Relaxed surfaces of UO3 (P-3m1)

Miller indices refer to the conventional cell with roughly a = 3.8 Å, c = 4.1 Å. A slab's termination, or an adsorbate's site, needn't be the most stable one. Unless it was free, the lattice is the bulk crystal's, which may come from another functional.

A (10-10) slab (30 O and 10 U atoms), relaxed in r2SCAN:
40
Lattice="5.5959 0 0 0.4743 5.5758 0 0 0 30.7189" pbc="T T F"
O 3.715 2.223 7.411
O 0.599 5.553 7.607
O 0.661 2.984 8.453
O 3.434 5.435 8.588
U 4.662 1.391 8.74
U 1.957 4.307 8.736
O 3.41 2.97 9.802
O 0.554 0.589 9.891
O 1.398 3.993 10.91
O 4.055 0.868 10.994
U 3.048 2.759 12.035
O 1.606 1.516 12.092
O 4.499 4.005 12.059
U 0.476 5.56 12.09
O 2.049 4.571 13.141
O 4.715 1.616 13.175
O 2.735 2.511 14.255
O 5.663 5.17 14.288
U 4.306 1.355 15.37
O 5.816 2.757 15.364
U 1.73 4.159 15.357
O 3.255 5.545 15.364
O 0.372 0.344 16.44
O 3.3 3.004 16.473
O 3.987 0.943 17.587
O 1.32 3.898 17.552
O 4.43 3.998 18.635
U 6.034 5.531 18.638
O 1.537 1.51 18.669
U 2.987 2.756 18.693
O 1.981 4.647 19.733
O 4.638 1.521 19.818
O 5.481 4.926 20.837
O 2.626 2.544 20.926
U 4.079 1.208 21.992
U 1.374 4.124 21.987
O 2.602 0.079 22.14
O 5.374 2.53 22.275
O 5.911 5.537 23.12
O 2.32 3.291 23.317
